Relaxed crystal structures

Y5NiSe4 (I4/m), relaxed in r2SCAN:
{"group": "I4/m", "cell": {"a": 9.083, "c": 5.796}, "sites": [["Y", "2a", 0, 0, 0], ["Y", "8h", 0.2236, 0.406, 0], ["Ni", "2b", 0, 0, 0.5], ["Se", "8h", 0.0922, 0.6938, 0]]}

NiSi5P4 (I-4), relaxed in r2SCAN:
{"group": "I-4", "cell": {"a": 8.253, "c": 5.235}, "sites": [["Ni", "2a", 0, 0, 0], ["Si", "2c", 0, 0.5, 0.25], ["Si", "8g", 0.3946, 0.2026, 0.0146], ["P", "8g", 0.1876, 0.0967, 0.2471]]}

Re4NiOs5 (Amm2), relaxed in r2SCAN:
{"group": "Amm2", "cell": {"a": 4.321, "b": 13.607, "c": 4.733}, "sites": [["Ni", "2a", 0, 0, 0], ["Os", "4d", 0, 0.1969, -0.0001], ["Re", "4d", 0, 0.4004, 0.0028], ["Os", "2b", 0.5, 0, 0.3275], ["Os", "4e", 0.5, 0.2008, 0.3344], ["Re", "4e", 0.5, 0.4026, 0.3398]]}

Ta5Re4Ni (P4/m), relaxed in r2SCAN:
{"group": "P4/m", "cell": {"a": 7.058, "c": 6.376}, "sites": [["Ta", "1c", 0.5, 0.5, 0], ["Ta", "1d", 0.5, 0.5, 0.5], ["Ta", "4j", 0.0997, 0.7008, 0], ["Ta", "4k", 0.0981, 0.7048, 0.5], ["Re", "8l", 0.1987, 0.3978, 0.2504], ["Ni", "2g", 0, 0, 0.2274]]}

W4NiP5 (P63/mmc), relaxed in r2SCAN:
{"group": "P6_3/mmc", "cell": {"a": 3.268, "c": 30.372}, "sites": [["Ni", "2a", 0, 0, 0], ["W", "4e", 0, 0, 0.0932], ["W", "4e", 0, 0, 0.1978], ["P", "4f", "1/3", "2/3", 0.0423], ["P", "4f", "1/3", "2/3", 0.146], ["P", "2c", "1/3", "2/3", 0.25]]}

NiSi5P4 (P21), relaxed in r2SCAN:
{"group": "P2_1", "cell": {"a": 6.365, "b": 6.097, "c": 9.72, "beta": 109}, "sites": [["Ni", "2a", 0.259, 0, 0.199], ["Si", "2a", 0.6588, -0.0051, -0.0033], ["Si", "2a", 0.0711, -0.004, 0.8055], ["Si", "2a", 0.4848, -0.004, 0.6029], ["Si", "2a", 0.854, 0.9734, 0.3913], ["Si", "2a", 0.8608, 0.358, 0.4007], ["P", "2a", 0.2583, 0.3542, 0.1958], ["P", "2a", 0.6705, 0.372, 0.9896], ["P", "2a", 0.0626, 0.3709, 0.8086], ["P", "2a", 0.4879, 0.3709, 0.6095]]}

W4NiOs5 (Amm2), relaxed in r2SCAN:
{"group": "Amm2", "cell": {"a": 4.389, "b": 13.843, "c": 4.76}, "sites": [["Ni", "2a", 0, 0, 0], ["Os", "4d", 0, 0.1974, -0.0083], ["W", "4d", 0, 0.3976, -0.0104], ["Os", "2b", 0.5, 0, 0.3386], ["Os", "4e", 0.5, 0.2029, 0.3309], ["W", "4e", 0.5, 0.3992, 0.3441]]}

W5NiIr4 (Pmma), relaxed in r2SCAN:
{"group": "Pmma", "cell": {"a": 4.435, "b": 13.617, "c": 4.814}, "sites": [["Ni", "2e", 0.25, 0, 0.8444], ["Ir", "4k", 0.25, 0.1937, 0.8231], ["Ir", "4k", 0.25, 0.3982, 0.8246], ["W", "4k", 0.25, 0.0972, 0.3275], ["W", "4k", 0.25, 0.2973, 0.3282], ["W", "2f", 0.25, 0.5, 0.3278]]}

Re5NiOs4 (Pmma), relaxed in r2SCAN:
{"group": "Pmma", "cell": {"a": 4.344, "b": 13.57, "c": 4.743}, "sites": [["Ni", "2e", 0.25, 0, 0.8466], ["Os", "4k", 0.25, 0.1936, 0.8297], ["Os", "4k", 0.25, 0.3981, 0.8303], ["Re", "4k", 0.25, 0.0956, 0.3353], ["Re", "4k", 0.25, 0.2979, 0.3325], ["Re", "2f", 0.25, 0.5, 0.3329]]}

W5NiIr4 (P21/m), relaxed in r2SCAN:
{"group": "P2_1/m", "cell": {"a": 13.643, "b": 4.429, "c": 4.81, "beta": 90.01}, "sites": [["Ni", "2e", 0.1997, 0.25, 0.8293], ["Ir", "2e", 0.0035, 0.25, 0.8234], ["Ir", "2e", 0.3957, 0.25, 0.8214], ["Ir", "2e", 0.5997, 0.25, 0.8266], ["Ir", "2e", 0.8013, 0.25, 0.8402], ["W", "2e", 0.1006, 0.25, 0.3294], ["W", "2e", 0.2982, 0.25, 0.3271], ["W", "2e", 0.4999, 0.25, 0.3279], ["W", "2e", 0.7009, 0.25, 0.3267], ["W", "2e", 0.9006, 0.25, 0.3253]]}

W5NiIr4 (P4/m), relaxed in r2SCAN:
{"group": "P4/m", "cell": {"a": 6.09, "c": 3.92}, "sites": [["Ni", "1a", 0, 0, 0], ["Ir", "4j", 0.1981, 0.3945, 0], ["W", "1d", 0.5, 0.5, 0.5], ["W", "4k", 0.298, 0.0978, 0.5]]}
